Relaxed crystal structures

Rb2MoO4 (C2/m), relaxed in PBE:
{"group": "C2/m", "cell": {"a": 13.004, "b": 6.4, "c": 8.001, "beta": 115.91}, "sites": [["Rb", "4i", 0.0137, 0, 0.2383], ["Rb", "4i", 0.3435, 0, 0.2512], ["Mo", "4i", 0.3234, 0, 0.7739], ["O", "4i", 0.1732, 0, 0.6275], ["O", "4i", 0.4046, 0, 0.6428], ["O", "8j", 0.1436, 0.2723, 0.084]]}

Rb2WO4 (C2/m), relaxed in PBE:
{"group": "C2/m", "cell": {"a": 13.039, "b": 6.443, "c": 8.021, "beta": 116.11}, "sites": [["Rb", "4i", 0.0121, 0, 0.2368], ["Rb", "4i", 0.344, 0, 0.2521], ["W", "4i", 0.3233, 0, 0.773], ["O", "4i", 0.1722, 0, 0.6247], ["O", "4i", 0.4051, 0, 0.6419], ["O", "8j", 0.1436, 0.2721, 0.0839]]}

Cs2MoO4 (C2/m), relaxed in PBE:
{"group": "C2/m", "cell": {"a": 13.68, "b": 6.617, "c": 8.406, "beta": 116.05}, "sites": [["Cs", "4i", 0.0184, 0, 0.2439], ["Cs", "4i", 0.3428, 0, 0.2521], ["Mo", "4i", 0.3238, 0, 0.7758], ["O", "4i", 0.1807, 0, 0.6367], ["O", "4i", 0.3999, 0, 0.6493], ["O", "8j", 0.1442, 0.2792, 0.089]]}

BaMoO4 (I41/a), relaxed in PBE:
{"group": "I4_1/a", "origin": 2, "cell": {"a": 5.658, "c": 12.941}, "sites": [["Ba", "4b", 0, 0.25, 0.625], ["Mo", "4a", 0, 0.25, 0.125], ["O", "16f", 0.1177, 0.0161, 0.2016]]}

Rb2WO4 (Fd-3m), relaxed in PBE:
{"group": "Fd-3m", "origin": 2, "cell": {"a": 10.488}, "sites": [["Rb", "16d", 0.5, 0.5, 0.5], ["W", "8a", 0.125, 0.125, 0.125], ["O", "32e", 0.2241, 0.2241, 0.2241]]}

Rb2WO4 (P-3m1), relaxed in PBE:
{"group": "P-3m1", "cell": {"a": 6.584, "c": 8.422}, "sites": [["Rb", "1a", 0, 0, 0], ["Rb", "1b", 0, 0, 0.5], ["Rb", "2d", "1/3", "2/3", 0.8232], ["W", "2d", "1/3", "2/3", 0.2954], ["O", "2d", "1/3", "2/3", 0.5068], ["O", "6i", 0.1856, -0.1856, 0.2206]]}

Cs2MoO4 (Cmcm), relaxed in PBE:
{"group": "Cmcm", "cell": {"a": 7.041, "b": 11.536, "c": 8.927}, "sites": [["Cs", "4a", 0, 0, 0], ["Cs", "4c", 0, 0.3154, 0.25], ["Mo", "4c", 0, 0.6502, 0.25], ["O", "8f", 0, 0.2601, 0.5882], ["O", "8g", 0.2062, 0.5594, 0.25]]}

Rb2WO4 (P21/m), relaxed in PBE:
{"group": "P2_1/m", "cell": {"a": 7.407, "b": 6.785, "c": 8.083, "beta": 92.6}, "sites": [["Rb", "2e", 0.6759, 0.75, 0.4016], ["Rb", "2e", -0.0975, 0.75, 0.8487], ["W", "2e", 0.1765, 0.75, 0.3528], ["O", "4f", 0.3163, 0.536, 0.3323], ["O", "2e", 0.9978, 0.75, 0.1931], ["O", "2e", 0.0801, 0.75, 0.5514]]}

Rb2WO4 (Cmcm), relaxed in PBE:
{"group": "Cmcm", "cell": {"a": 6.868, "b": 11.051, "c": 8.501}, "sites": [["Rb", "4a", 0, 0, 0], ["Rb", "4c", 0, 0.3131, 0.25], ["W", "4c", 0, 0.6492, 0.25], ["O", "8f", 0, 0.2564, 0.579], ["O", "8g", 0.2131, 0.554, 0.25]]}

Rb2WO4 (Fddd), relaxed in PBE:
{"group": "Fddd", "origin": 2, "cell": {"a": 7.267, "b": 15.024, "c": 11.836}, "sites": [["Rb", "16g", 0.125, 0.125, 0.4441], ["W", "8a", 0.125, 0.125, 0.125], ["O", "32h", -0.0176, 0.0578, 0.2149]]}

RbLuO2 (R-3m), relaxed in PBE:
{"group": "R-3m", "cell": {"a": 3.437, "c": 19.61}, "sites": [["Rb", "3a", 0, 0, 0], ["Lu", "3b", 0, 0, 0.5], ["O", "6c", 0, 0, 0.2245]]}

RbAlO2 (Fd-3m), relaxed in PBE:
{"group": "Fd-3m", "origin": 2, "cell": {"a": 8.115}, "sites": [["Rb", "8b", 0.375, 0.375, 0.375], ["Al", "8a", 0.125, 0.125, 0.125], ["O", "16c", 0, 0, 0]]}
